Relaxed structures from a DFT study of N on C's site at the Si core of the basal 90° Shockley partial in SiC (P63mc)

They can include metastable forms and reference structures, such as a clean host or a free molecule. Learned potentials proposed many of the starting structures, and made any amorphous part.

The defect in the dipole's cell (C447NSi448, charge +2, net moment 1 μB), relaxed in r2SCAN:
896
Lattice="19.5527 -20.1928 -1.5565 17.7566 20.1928 1.5522 0 0 12.3107" pbc="T T T"
Si 8.974 -2.385 -0.185
C 8.889 -5.503 -0.063
C 17.572 -17.965 -0.011
Si 19.373 -17.339 -0.007
C 19.452 -15.449 -0.009
Si 15.942 -14.791 -0.009
Si 21.244 -14.822 -0.01
C 15.969 -12.906 -0.01
C 21.282 -12.921 -0.013
Si 14.207 -12.271 -0.01
Si 19.513 -12.286 -0.011
Si 24.853 -12.311 -0.02
C 14.204 -10.402 -0.012
C 19.52 -10.395 -0.011
C 24.865 -10.398 -0.014
Si 12.429 -9.787 -0.014
Si 17.743 -9.764 -0.011
Si 23.084 -9.757 -0.012
Si 28.433 -9.766 -0.016
C 12.412 -7.916 -0.019
C 17.721 -7.873 -0.01
C 23.077 -7.844 -0.01
C 28.442 -7.832 -0.01
Si 8.883 -7.351 -0.035
Si 14.171 -7.281 -0.012
Si 19.49 -7.241 -0.01
Si 24.858 -7.202 -0.009
Si 30.234 -7.215 -0.017
C 14.13 -5.405 -0.009
C 19.438 -5.35 -0.008
C 24.832 -5.284 -0.005
C 30.261 -5.289 -0.019
Si 10.644 -4.886 -0.019
Si 5.409 -4.811 -0.021
Si 15.874 -4.747 -0.007
Si 21.201 -4.708 -0.01
Si 32.084 -4.699 -0.013
Si 26.619 -4.625 0.027
C 10.652 -3.055 -0.009
C 5.488 -2.925 -0.018
C 15.775 -2.857 0
C 21.089 -2.811 -0.013
C 32.164 -2.788 -0.016
Si 13.988 -2.253 0.003
Si 3.789 -2.238 0.011
Si 19.265 -2.198 -0.007
Si 24.647 -2.122 0.008
Si 30.383 -2.133 -0.03
C 13.786 -0.366 0.027
C 19.061 -0.313 -0.004
C 35.995 -0.304 -0.001
C 26.576 -2.678 0.083
C 4.05 -0.345 0.072
Si 5.932 0.244 0.123
Si 11.991 0.229 0.071
Si 27.189 0.546 0.38
Si 9.406 0.204 1.202
C 8.07 -3.027 1.362
Si 25.084 0.534 1.412
C 8.967 2.096 1.413
C 20.227 -17.979 1.535
C 22.117 -15.466 1.53
C 16.802 -15.435 1.529
Si 23.92 -14.851 1.522
Si 18.586 -14.806 1.528
C 13.326 -12.883 1.529
C 18.621 -12.913 1.527
C 23.952 -12.939 1.521
Si 16.857 -12.278 1.528
Si 22.179 -12.295 1.526
C 11.549 -10.41 1.527
C 16.859 -10.398 1.527
C 22.191 -10.394 1.527
C 27.54 -10.408 1.522
Si 9.772 -9.804 1.524
Si 15.085 -9.773 1.527
Si 20.409 -9.761 1.528
Si 25.76 -9.757 1.524
C 9.765 -7.942 1.511
C 15.063 -7.893 1.526
C 20.392 -7.861 1.529
C 25.763 -7.83 1.529
Si 11.529 -7.323 1.526
Si 16.824 -7.255 1.529
Si 22.167 -7.227 1.529
Si 27.548 -7.193 1.533
C 6.256 -5.455 1.516
C 11.509 -5.463 1.529
C 16.773 -5.371 1.531
C 22.121 -5.33 1.53
C 27.559 -5.263 1.545
Si 8.029 -4.876 1.457
Si 13.242 -4.786 1.529
Si 18.526 -4.726 1.531
Si 23.891 -4.679 1.531
Si 29.384 -4.668 1.532
C 2.885 -2.87 1.542
C 13.168 -2.896 1.541
C 18.415 -2.832 1.533
C 23.782 -2.78 1.531
C 29.46 -2.749 1.536
Si 6.372 -2.358 1.526
Si 11.396 -2.31 1.526
Si 16.61 -2.216 1.541
Si 21.939 -2.177 1.53
Si 33.118 -2.183 1.523
C 21.708 -0.293 1.524
C 33.332 -0.284 1.516
Si 19.897 0.33 1.536
Si 35.163 0.342 1.532
Si 29.921 0.403 1.528
C 14.384 2.178 1.549
C 19.729 2.221 1.54
Si 5.182 2.797 1.545
Si 10.753 2.757 1.515
Si 16.154 2.822 1.545
Si 21.468 2.868 1.539
Si 31.865 2.903 1.545
C 5.247 4.698 1.536
C 10.688 4.66 1.53
C 16.069 4.713 1.542
C 21.398 4.75 1.544
C 31.92 4.777 1.546
Si 7.057 5.307 1.508
Si 12.47 5.315 1.539
Si 17.837 5.356 1.542
C 7.077 7.23 1.526
C 12.444 7.227 1.54
C 17.799 7.251 1.543
C 23.12 7.284 1.546
C 28.427 7.321 1.544
Si 10.655 7.851 1.537
Si 16.013 7.869 1.542
Si 21.341 7.89 1.544
Si 26.65 7.92 1.548
C 10.658 9.773 1.541
C 16.007 9.766 1.544
C 21.329 9.766 1.542
C 26.644 9.777 1.538
Si 14.229 10.4 1.544
Si 19.558 10.397 1.543
Si 24.867 10.386 1.54
C 14.25 12.311 1.547
C 19.571 12.288 1.544
C 24.866 12.251 1.535
Si 16.041 12.928 1.547
Si 21.347 12.9 1.542
C 16.093 14.826 1.55
C 21.388 14.782 1.543
Si 17.893 15.449 1.55
Si 27.653 -2.104 1.604
C 11.155 -0.421 1.592
C 1.337 -0.316 1.553
C 16.395 -0.331 1.557
Si 3.151 0.303 1.569
Si 14.571 0.285 1.582
C 3.35 2.194 1.552
C 30.093 2.27 1.574
C 24.918 2.382 1.55
Si 26.66 3 1.605
C 26.667 4.847 1.575
Si 23.145 5.408 1.55
Si 28.425 5.463 1.551
C 17.999 17.348 1.557
Si 16.255 17.992 1.553
C 28.183 -0.246 1.744
C 6.742 -0.522 1.758
C 8.275 -0.526 2.471
Si 8.807 -2.357 2.905
Si 8.882 -7.338 3.045
C 8.878 -5.479 3.02
Si 10.618 -4.83 3.049
Si 24.678 -2.123 3.042
C 24.417 -0.239 2.999
N 30.822 -0.231 3.017
Si 22.552 0.363 3.047
Si 7.942 2.719 2.971
C 7.953 4.642 3.026
C 17.569 -17.964 3.068
Si 19.369 -17.338 3.071
C 19.449 -15.448 3.068
Si 15.952 -14.778 3.069
Si 21.242 -14.821 3.067
C 15.976 -12.898 3.068
C 21.281 -12.92 3.065
Si 14.209 -12.273 3.069
Si 19.511 -12.286 3.067
Si 24.855 -12.313 3.058
C 14.206 -10.404 3.067
C 19.52 -10.396 3.067
C 24.867 -10.398 3.063
Si 12.432 -9.792 3.065
Si 17.742 -9.765 3.067
Si 23.084 -9.757 3.066
Si 28.433 -9.764 3.064
C 12.418 -7.926 3.06
C 17.72 -7.874 3.068
C 23.077 -7.844 3.067
C 28.442 -7.829 3.073
Si 14.173 -7.282 3.063
Si 19.489 -7.241 3.068
Si 24.858 -7.203 3.067
Si 30.235 -7.215 3.075
C 14.133 -5.406 3.064
C 19.436 -5.352 3.07
C 24.834 -5.288 3.068
C 30.262 -5.286 3.083
Si 5.409 -4.817 3.065
Si 15.874 -4.745 3.07
Si 21.199 -4.709 3.069
Si 32.085 -4.701 3.075
Si 26.619 -4.625 3.073
C 5.493 -2.939 3.073
C 10.575 -2.936 3.056
C 15.772 -2.853 3.077
C 21.084 -2.815 3.068
C 32.169 -2.778 3.08
C 26.574 -2.686 3.074
Si 3.784 -2.247 3.081
Si 13.98 -2.247 3.085
Si 19.263 -2.199 3.072
Si 30.404 -2.155 3.072
C 13.701 -0.365 3.139
C 3.967 -0.349 3.111
C 19.054 -0.315 3.07
C 35.991 -0.302 3.079
Si 5.765 0.241 3.147
Si 0.504 0.323 3.095
Si 17.249 0.312 3.084
Si 32.578 0.373 3.058
C 6.066 2.131 3.068
C 11.663 2.12 3.086
C 17.073 2.205 3.081
C 22.357 2.247 3.079
C 32.699 2.248 3.08
C 27.533 2.373 3.149
Si 2.488 2.832 3.094
Si 13.454 2.782 3.089
Si 18.825 2.845 3.078
Si 24.068 2.933 3.099
Si 34.49 2.874 3.08
Si 29.276 3.006 3.098
C 13.378 4.681 3.08
C 18.742 4.731 3.08
C 24.032 4.801 3.099
C 29.302 4.848 3.084
Si 9.759 5.278 3.065
Si 15.157 5.335 3.082
Si 20.499 5.376 3.081
Si 31.071 5.442 3.084
Si 25.779 5.451 3.107
C 9.758 7.208 3.075
C 15.122 7.239 3.081
C 20.464 7.263 3.082
C 25.77 7.312 3.091
Si 7.978 7.86 3.069
Si 13.333 7.859 3.081
Si 18.682 7.879 3.081
Si 23.992 7.908 3.085
Si 29.311 7.924 3.083
C 13.332 9.768 3.083
C 18.672 9.766 3.082
C 23.983 9.771 3.08
Si 11.554 10.414 3.081
Si 16.899 10.399 3.082
Si 22.21 10.392 3.081
C 11.568 12.344 3.085
C 16.918 12.299 3.084
C 22.216 12.272 3.08
Si 13.367 12.947 3.085
Si 18.7 12.918 3.084
Si 23.99 12.87 3.074
C 18.752 14.809 3.087
C 13.409 14.857 3.088
Si 20.54 15.428 3.085
Si 15.224 15.464 3.088
C 15.322 17.368 3.091
Si 18.91 17.979 3.096
Si 11.821 0.22 3.187
Si 27.871 0.566 3.435
Si 8.339 0.214 4.293
C 8.056 -3.006 4.496
Si 29.958 0.541 4.483
C 8.795 2.082 4.503
C 20.224 -17.978 4.609
Si 22.037 -17.358 4.612
C 22.116 -15.464 4.604
C 16.803 -15.434 4.608
Si 18.586 -14.806 4.608
Si 23.919 -14.849 4.597
C 13.323 -12.89 4.607
C 18.622 -12.913 4.607
C 23.952 -12.938 4.597
Si 16.858 -12.278 4.607
Si 22.178 -12.295 4.603
C 11.55 -10.411 4.604
C 16.859 -10.397 4.607
C 22.191 -10.394 4.604
C 27.539 -10.409 4.599
Si 9.773 -9.805 4.598
Si 15.084 -9.772 4.605
Si 20.409 -9.76 4.605
Si 25.76 -9.756 4.602
C 9.766 -7.944 4.584
C 15.062 -7.89 4.604
C 20.393 -7.86 4.607
C 25.761 -7.829 4.607
Si 11.528 -7.32 4.589
Si 16.824 -7.255 4.606
Si 22.169 -7.224 4.606
Si 27.544 -7.185 4.612
C 6.256 -5.461 4.597
C 11.507 -5.457 4.582
C 16.773 -5.37 4.609
C 22.127 -5.325 4.607
C 27.536 -5.239 4.623
Si 8.021 -4.867 4.556
Si 13.248 -4.797 4.603
Si 18.526 -4.726 4.609
Si 23.902 -4.672 4.605
Si 29.338 -4.617 4.607
C 2.887 -2.864 4.622
C 13.182 -2.917 4.613
C 18.414 -2.833 4.612
C 23.812 -2.766 4.597
C 29.342 -2.607 4.599
Si 11.415 -2.363 4.626
Si 6.376 -2.298 4.609
Si 16.611 -2.216 4.616
Si 21.948 -2.174 4.601
Si 33.128 -2.18 4.618
C 1.35 -0.316 4.644
C 16.41 -0.331 4.623
C 21.701 -0.293 4.579
C 33.332 -0.283 4.604
Si 14.596 0.287 4.64
Si 19.893 0.329 4.601
Si 35.157 0.342 4.617
Si 25.115 0.393 4.595
C 3.364 2.189 4.636
C 14.4 2.181 4.622
C 19.723 2.22 4.616
C 24.96 2.286 4.63
C 30.149 2.375 4.616
Si 10.684 2.684 4.599
Si 5.202 2.782 4.628
Si 16.162 2.825 4.62
Si 21.461 2.868 4.616
Si 31.897 2.944 4.626
C 10.655 4.62 4.61
C 5.254 4.688 4.616
C 16.073 4.714 4.619
C 21.395 4.751 4.62
C 26.664 4.834 4.647
C 31.94 4.806 4.62
Si 7.064 5.293 4.588
Si 12.452 5.295 4.616
Si 17.84 5.357 4.619
Si 23.138 5.42 4.626
Si 28.424 5.453 4.631
C 7.079 7.222 4.604
C 12.436 7.216 4.617
C 17.8 7.252 4.62
C 23.116 7.291 4.623
C 28.427 7.315 4.624
Si 10.652 7.852 4.614
Si 16.014 7.87 4.62
Si 21.338 7.893 4.621
Si 26.651 7.919 4.626
C 10.657 9.774 4.618
C 16.007 9.767 4.621
C 21.327 9.768 4.62
C 26.644 9.775 4.616
Si 14.23 10.402 4.621
Si 19.557 10.397 4.621
Si 24.868 10.388 4.617
C 14.251 12.314 4.623
C 19.57 12.288 4.622
C 24.867 12.256 4.612
Si 16.042 12.928 4.623
Si 21.347 12.899 4.62
C 16.094 14.827 4.626
C 21.387 14.78 4.622
Si 17.893 15.45 4.627
C 17.999 17.351 4.633
Si 16.253 17.993 4.632
Si 27.373 -2.065 4.668
C 6.591 -0.402 4.689
Si 3.178 0.299 4.669
Si 26.664 2.98 4.672
C 11.025 -0.534 4.836
C 26.901 -0.229 4.789
C 9.482 -0.554 5.513
Si 8.974 -2.385 5.97
C 17.572 -17.965 6.146
Si 19.371 -17.339 6.149
C 19.452 -15.449 6.147
Si 15.941 -14.79 6.146
Si 21.244 -14.822 6.145
C 15.969 -12.905 6.145
C 21.282 -12.921 6.143
Si 14.207 -12.271 6.145
Si 19.513 -12.286 6.144
Si 24.853 -12.311 6.135
C 14.204 -10.402 6.143
C 19.52 -10.395 6.144
C 24.865 -10.398 6.141
Si 12.429 -9.788 6.142
Si 17.743 -9.764 6.145
Si 23.084 -9.757 6.143
Si 28.433 -9.765 6.139
C 12.412 -7.916 6.137
C 17.721 -7.872 6.145
C 23.076 -7.844 6.145
C 28.442 -7.831 6.145
Si 8.883 -7.351 6.12
Si 14.171 -7.281 6.143
Si 19.489 -7.241 6.146
Si 24.857 -7.202 6.146
Si 30.233 -7.213 6.137
C 8.889 -5.503 6.092
C 14.13 -5.405 6.146
C 19.438 -5.35 6.147
C 30.259 -5.285 6.132
Si 10.644 -4.886 6.136
Si 5.409 -4.811 6.134
Si 15.874 -4.747 6.148
Si 21.201 -4.707 6.146
Si 32.082 -4.696 6.145
C 10.652 -3.055 6.146
C 5.488 -2.925 6.137
C 21.089 -2.81 6.143
C 32.16 -2.785 6.141
Si 19.265 -2.198 6.149
Si 30.38 -2.119 6.131
C 24.244 -0.261 6.101
C 30.644 -0.222 6.06
Si 22.49 0.354 6.128
Si 32.497 0.38 6.13
C 11.69 2.121 6.142
Si 7.953 2.722 6.091
C 7.957 4.645 6.125
Si 9.759 5.281 6.144
Si 7.978 7.86 6.146
C 24.83 -5.285 6.151
Si 26.616 -4.625 6.184
C 15.775 -2.857 6.155
C 26.566 -2.684 6.241
Si 13.988 -2.253 6.158
Si 3.789 -2.238 6.167
Si 24.639 -2.12 6.165
C 13.786 -0.366 6.182
C 4.05 -0.345 6.227
C 19.061 -0.312 6.152
C 35.99 -0.303 6.153
Si 11.991 0.229 6.226
Si 0.494 0.325 6.17
Si 17.242 0.312 6.165
C 6.097 2.141 6.184
C 17.07 2.204 6.162
C 22.349 2.246 6.151
C 32.698 2.257 6.158
C 27.518 2.356 6.221
Si 13.466 2.794 6.153
Si 18.825 2.842 6.158
Si 24.061 2.94 6.15
Si 34.485 2.874 6.162
Si 29.269 2.951 6.175
C 13.383 4.688 6.155
C 18.742 4.729 6.159
C 24.029 4.804 6.158
C 29.296 4.815 6.166
Si 15.16 5.338 6.156
Si 20.499 5.375 6.16
Si 25.779 5.449 6.178
Si 31.065 5.431 6.161
C 9.758 7.211 6.152
C 15.124 7.241 6.158
C 20.464 7.263 6.16
C 25.77 7.311 6.167
Si 13.334 7.858 6.155
Si 18.682 7.879 6.16
Si 23.992 7.907 6.162
Si 29.311 7.924 6.16
C 13.334 9.766 6.158
C 18.672 9.766 6.16
C 23.984 9.771 6.157
Si 11.556 10.41 6.158
Si 16.899 10.399 6.16
Si 22.21 10.392 6.158
C 11.574 12.333 6.162
C 16.918 12.299 6.162
C 22.217 12.271 6.158
Si 13.369 12.945 6.163
Si 18.7 12.918 6.162
Si 23.991 12.867 6.153
C 18.752 14.81 6.165
C 13.415 14.854 6.165
Si 20.54 15.43 6.164
Si 15.226 15.463 6.166
C 15.327 17.367 6.169
Si 18.911 17.98 6.176
Si 5.932 0.244 6.279
Si 27.166 0.545 6.508
Si 9.406 0.204 7.357
C 8.07 -3.027 7.518
Si 8.029 -4.876 7.612
Si 25.071 0.54 7.56
C 8.967 2.096 7.568
C 20.227 -17.98 7.69
C 22.117 -15.466 7.685
C 16.802 -15.432 7.684
Si 23.92 -14.851 7.677
Si 18.586 -14.805 7.684
C 13.325 -12.885 7.684
C 18.622 -12.912 7.683
C 23.953 -12.939 7.677
Si 16.857 -12.279 7.683
Si 22.179 -12.295 7.681
C 11.549 -10.411 7.682
C 16.859 -10.398 7.683
C 22.191 -10.394 7.682
C 27.539 -10.409 7.677
Si 9.772 -9.805 7.679
Si 15.084 -9.774 7.683
Si 20.409 -9.761 7.683
Si 25.76 -9.758 7.68
C 9.765 -7.943 7.666
C 15.063 -7.893 7.681
C 20.392 -7.861 7.685
C 25.762 -7.832 7.684
Si 11.529 -7.323 7.681
Si 16.824 -7.255 7.684
Si 22.167 -7.227 7.684
Si 27.547 -7.195 7.689
C 6.256 -5.455 7.671
C 11.509 -5.463 7.684
C 16.773 -5.371 7.687
C 22.12 -5.33 7.686
C 27.556 -5.269 7.7
Si 13.242 -4.786 7.684
Si 18.526 -4.726 7.686
Si 23.891 -4.679 7.688
Si 29.381 -4.667 7.687
C 2.885 -2.87 7.697
C 13.168 -2.896 7.696
C 18.415 -2.832 7.689
C 23.781 -2.781 7.69
C 29.451 -2.762 7.685
Si 6.372 -2.358 7.682
Si 11.396 -2.31 7.681
Si 16.61 -2.216 7.696
Si 21.938 -2.176 7.687
Si 33.113 -2.181 7.687
C 11.155 -0.421 7.747
C 1.336 -0.316 7.707
C 16.395 -0.331 7.713
C 21.702 -0.292 7.685
C 33.331 -0.282 7.668
Si 3.15 0.303 7.724
Si 14.571 0.285 7.738
Si 19.895 0.33 7.695
Si 35.155 0.341 7.689
Si 29.921 0.402 7.659
C 3.349 2.194 7.707
C 14.384 2.178 7.705
C 19.728 2.221 7.696
C 30.086 2.283 7.71
C 24.914 2.387 7.704
Si 5.182 2.797 7.7
Si 10.753 2.757 7.67
Si 16.154 2.822 7.7
Si 21.467 2.868 7.694
Si 31.861 2.902 7.699
Si 26.656 3.005 7.741
C 5.247 4.698 7.691
C 10.688 4.66 7.686
C 16.069 4.713 7.697
C 21.398 4.75 7.7
C 26.666 4.849 7.727
C 31.92 4.779 7.7
Si 7.056 5.307 7.664
Si 12.47 5.315 7.694
Si 17.837 5.356 7.697
Si 23.145 5.408 7.705
Si 28.426 5.46 7.702
C 7.077 7.23 7.682
C 12.444 7.227 7.695
C 17.799 7.251 7.698
C 23.12 7.284 7.702
C 28.428 7.319 7.698
Si 10.655 7.851 7.692
Si 16.013 7.87 7.698
Si 21.341 7.89 7.699
Si 26.651 7.919 7.703
C 10.658 9.773 7.696
C 16.007 9.766 7.699
C 21.329 9.766 7.698
C 26.645 9.776 7.694
Si 14.229 10.401 7.698
Si 19.558 10.397 7.698
Si 24.867 10.385 7.695
C 14.25 12.312 7.701
C 19.571 12.288 7.7
C 24.866 12.251 7.69
Si 16.041 12.928 7.702
Si 21.348 12.9 7.697
C 16.093 14.826 7.704
C 21.388 14.782 7.699
Si 17.892 15.449 7.705
C 17.998 17.348 7.711
Si 16.253 17.992 7.71
Si 27.655 -2.11 7.751
C 6.742 -0.522 7.914
C 28.163 -0.245 7.859
C 8.275 -0.526 8.627
Si 8.807 -2.357 9.061
Si 7.942 2.719 9.127
C 17.569 -17.964 9.223
Si 19.369 -17.338 9.226
C 19.45 -15.448 9.223
Si 15.95 -14.78 9.224
Si 21.242 -14.821 9.222
C 15.974 -12.899 9.223
C 21.281 -12.92 9.22
Si 14.208 -12.274 9.224
Si 19.512 -12.286 9.222
Si 24.855 -12.313 9.213
C 14.206 -10.405 9.222
C 19.52 -10.395 9.222
C 24.867 -10.399 9.219
Si 12.432 -9.792 9.22
Si 17.742 -9.765 9.223
Si 23.084 -9.758 9.221
Si 28.432 -9.765 9.219
C 12.418 -7.926 9.215
C 17.72 -7.874 9.223
C 23.077 -7.845 9.223
C 28.441 -7.832 9.228
Si 8.882 -7.338 9.201
Si 14.173 -7.282 9.218
Si 19.489 -7.242 9.224
Si 24.858 -7.204 9.223
Si 30.234 -7.214 9.229
C 8.878 -5.479 9.175
C 14.133 -5.406 9.219
C 19.436 -5.352 9.225
C 24.833 -5.289 9.223
C 30.261 -5.291 9.238
Si 5.409 -4.817 9.22
Si 10.618 -4.83 9.204
Si 15.874 -4.745 9.226
Si 21.199 -4.709 9.224
Si 32.086 -4.704 9.229
Si 26.62 -4.63 9.229
C 5.493 -2.939 9.228
C 10.574 -2.936 9.211
C 15.771 -2.853 9.232
C 21.083 -2.816 9.225
C 32.173 -2.799 9.235
C 26.58 -2.687 9.231
Si 3.784 -2.248 9.236
Si 13.979 -2.247 9.24
Si 19.263 -2.199 9.229
Si 24.684 -2.125 9.199
Si 30.4 -2.138 9.228
C 19.053 -0.315 9.228
C 30.762 -0.254 9.188
C 35.991 -0.302 9.233
C 24.43 -0.238 9.158
Si 17.248 0.312 9.241
Si 22.553 0.364 9.205
Si 32.554 0.376 9.221
C 6.066 2.131 9.223
C 11.663 2.12 9.241
C 17.073 2.205 9.237
C 22.359 2.248 9.235
C 32.7 2.257 9.237
Si 2.488 2.832 9.249
Si 13.454 2.782 9.245
Si 18.825 2.845 9.233
Si 34.487 2.877 9.235
Si 29.278 2.998 9.239
C 7.953 4.642 9.181
C 13.378 4.682 9.235
C 18.743 4.731 9.235
C 29.299 4.841 9.24
Si 9.759 5.278 9.22
Si 15.157 5.335 9.237
Si 20.499 5.376 9.237
Si 31.07 5.439 9.237
C 9.758 7.208 9.23
C 15.122 7.239 9.237
C 20.464 7.263 9.237
C 25.772 7.311 9.246
Si 7.978 7.86 9.224
Si 13.333 7.859 9.236
Si 18.682 7.879 9.237
Si 23.993 7.907 9.241
Si 29.311 7.922 9.238
C 13.332 9.768 9.238
C 18.672 9.766 9.237
C 23.984 9.771 9.235
Si 11.553 10.415 9.236
Si 16.899 10.399 9.238
Si 22.211 10.392 9.236
C 11.568 12.344 9.239
C 16.918 12.299 9.239
C 22.217 12.271 9.236
Si 13.367 12.946 9.239
Si 18.7 12.918 9.239
Si 23.99 12.87 9.229
C 18.751 14.809 9.242
C 13.409 14.852 9.241
Si 20.539 15.428 9.24
Si 15.222 15.464 9.243
C 15.32 17.368 9.246
C 13.701 -0.365 9.295
C 3.967 -0.349 9.266
Si 5.764 0.241 9.302
Si 11.821 0.22 9.342
Si 0.503 0.323 9.25
C 27.523 2.375 9.295
Si 24.069 2.938 9.252
C 24.033 4.803 9.255
Si 25.781 5.45 9.262
Si 18.91 17.979 9.251
Si 27.807 0.577 9.511
Si 8.338 0.214 10.449
C 9.766 -7.945 10.739
Si 11.528 -7.32 10.745
C 11.507 -5.458 10.737
Si 8.021 -4.867 10.711
C 8.056 -3.006 10.651
C 21.706 -0.293 10.736
Si 25.127 0.406 10.746
Si 30.023 0.541 10.687
C 8.795 2.082 10.658
Si 7.064 5.293 10.743
C 20.225 -17.978 10.764
Si 22.038 -17.358 10.767
C 22.116 -15.464 10.76
C 16.802 -15.434 10.763
Si 18.586 -14.806 10.763
Si 23.919 -14.849 10.752
C 13.323 -12.891 10.764
C 18.621 -12.913 10.762
C 23.952 -12.938 10.752
Si 16.857 -12.279 10.763
Si 22.178 -12.295 10.758
C 11.55 -10.411 10.759
C 16.859 -10.398 10.762
C 22.191 -10.394 10.76
C 27.539 -10.41 10.755
Si 9.773 -9.805 10.754
Si 15.084 -9.772 10.761
Si 20.409 -9.76 10.761
Si 25.76 -9.757 10.758
C 15.062 -7.891 10.76
C 20.394 -7.86 10.762
C 25.761 -7.831 10.762
Si 16.824 -7.255 10.762
Si 22.169 -7.224 10.762
Si 27.543 -7.187 10.767
C 6.256 -5.461 10.753
C 16.772 -5.371 10.764
C 22.127 -5.325 10.763
C 27.535 -5.246 10.779
Si 13.248 -4.797 10.758
Si 18.526 -4.726 10.765
Si 23.903 -4.672 10.761
Si 29.339 -4.624 10.764
C 2.887 -2.864 10.777
C 13.182 -2.917 10.768
C 18.413 -2.833 10.767
C 23.815 -2.766 10.753
C 29.342 -2.642 10.764
Si 11.415 -2.363 10.781
Si 6.376 -2.298 10.764
Si 16.611 -2.217 10.772
Si 21.949 -2.175 10.757
Si 33.128 -2.182 10.763
Si 27.403 -2.084 10.821
C 6.591 -0.402 10.844
C 1.351 -0.317 10.799
C 16.409 -0.331 10.778
C 33.347 -0.284 10.765
Si 3.178 0.299 10.824
Si 14.596 0.287 10.795
Si 19.894 0.329 10.757
Si 35.16 0.34 10.773
C 3.364 2.189 10.791
C 14.399 2.181 10.778
C 19.725 2.221 10.771
C 24.965 2.29 10.785
C 30.122 2.373 10.784
Si 10.684 2.684 10.754
Si 5.202 2.782 10.784
Si 16.162 2.825 10.775
Si 21.462 2.869 10.771
Si 31.893 2.941 10.777
Si 26.668 2.982 10.835
C 10.655 4.62 10.765
C 5.254 4.687 10.771
C 16.073 4.715 10.774
C 21.396 4.752 10.776
C 26.667 4.832 10.804
C 31.933 4.803 10.777
Si 12.452 5.295 10.771
Si 17.84 5.357 10.775
Si 23.139 5.42 10.782
Si 28.427 5.449 10.79
C 7.079 7.222 10.759
C 12.436 7.216 10.773
C 17.8 7.252 10.775
C 23.116 7.291 10.779
C 28.428 7.312 10.78
Si 10.653 7.852 10.769
Si 16.014 7.87 10.775
Si 21.338 7.893 10.777
Si 26.652 7.918 10.782
C 10.658 9.773 10.773
C 16.007 9.766 10.776
C 21.328 9.768 10.775
C 26.645 9.774 10.771
Si 14.23 10.402 10.776
Si 19.557 10.397 10.776
Si 24.868 10.387 10.772
C 14.25 12.312 10.778
C 19.57 12.288 10.777
C 24.867 12.255 10.767
Si 16.041 12.928 10.778
Si 21.346 12.899 10.775
C 16.093 14.826 10.781
C 21.387 14.78 10.777
Si 17.892 15.45 10.782
C 17.999 17.35 10.788
Si 16.252 17.993 10.786
C 26.968 -0.225 10.937
C 11.025 -0.534 10.991
C 9.482 -0.554 11.668
Si 7.953 2.722 12.246
C 24.269 -0.259 12.253
C 30.652 -0.232 12.268
Si 0.496 0.324 12.326
Si 17.242 0.312 12.32
Si 22.501 0.356 12.279
Si 32.517 0.38 12.285
C 6.097 2.141 12.339
C 11.689 2.122 12.297
C 17.071 2.204 12.317
C 22.353 2.247 12.305
C 32.695 2.256 12.313
Si 13.466 2.794 12.308
Si 18.825 2.842 12.313
Si 24.065 2.94 12.311
Si 34.487 2.875 12.314
Si 29.264 2.952 12.346
C 7.957 4.645 12.281
C 13.383 4.688 12.31
C 18.742 4.729 12.314
C 24.031 4.803 12.314
C 29.297 4.813 12.331
Si 9.759 5.281 12.3
Si 15.16 5.338 12.311
Si 20.499 5.375 12.315
Si 25.781 5.448 12.337
Si 31.064 5.43 12.319
C 9.759 7.211 12.307
C 15.124 7.241 12.313
C 20.464 7.263 12.315
C 25.771 7.309 12.322
Si 7.978 7.86 12.302
Si 13.334 7.858 12.311
Si 18.682 7.879 12.315
Si 23.993 7.907 12.318
Si 29.311 7.924 12.316
C 13.334 9.766 12.313
C 18.672 9.766 12.315
C 23.984 9.77 12.312
Si 11.556 10.41 12.313
Si 16.898 10.398 12.315
Si 22.211 10.392 12.314
C 11.574 12.332 12.318
C 16.917 12.299 12.317
C 22.217 12.271 12.313
Si 13.369 12.943 12.318
Si 18.7 12.918 12.317
Si 23.991 12.867 12.308
C 13.416 14.848 12.321
C 18.751 14.81 12.32
Si 20.539 15.43 12.319
Si 15.226 15.462 12.321
C 15.329 17.365 12.325
Si 18.912 17.98 12.331
C 27.518 2.356 12.388
